Relaxed structures: CaSnTeO6

In CaSnTeO6, a fraction x of the Te atoms was replaced by Se. Every composition used one cell of 18 atoms with 2 of these sites, and the atoms and the lattice relaxed.

CaSnTeO6 (P312), relaxed in r2SCAN (VASP):
{"group": "P312", "cell": {"a": 5.287, "c": 5.011}, "sites": [["Ca", "1c", "1/3", "2/3", 0], ["O", "6l", 0.3139, 0.024, 0.7167], ["Sn", "1f", "2/3", "1/3", 0.5], ["Te", "1b", 0, 0, 0.5]]}

Ca2Sn2TeSeO12 (C2), relaxed in PBEsol (VASP):
{"group": "C2", "cell": {"a": 11.27, "b": 9.036, "c": 5.211, "beta": 117.5}, "sites": [["Ca", "4c", 0.2496, 0.7499, 0.747], ["O", "4c", 0.1048, 0.556, 0.7629], ["O", "4c", 0.105, 0.2711, 0.7389], ["O", "4c", 0.1063, 0.424, 0.3207], ["O", "4c", 0.1099, 0.9308, 0.8032], ["O", "4c", 0.1109, 0.0629, 0.2798], ["O", "4c", 0.1112, 0.7553, 0.2406], ["Se", "2b", 0, 0.4179, 0.5], ["Sn", "2a", 0, 0.5759, 0], ["Sn", "2b", 0, 0.0908, 0.5], ["Te", "2a", 0, 0.9152, 0]]}
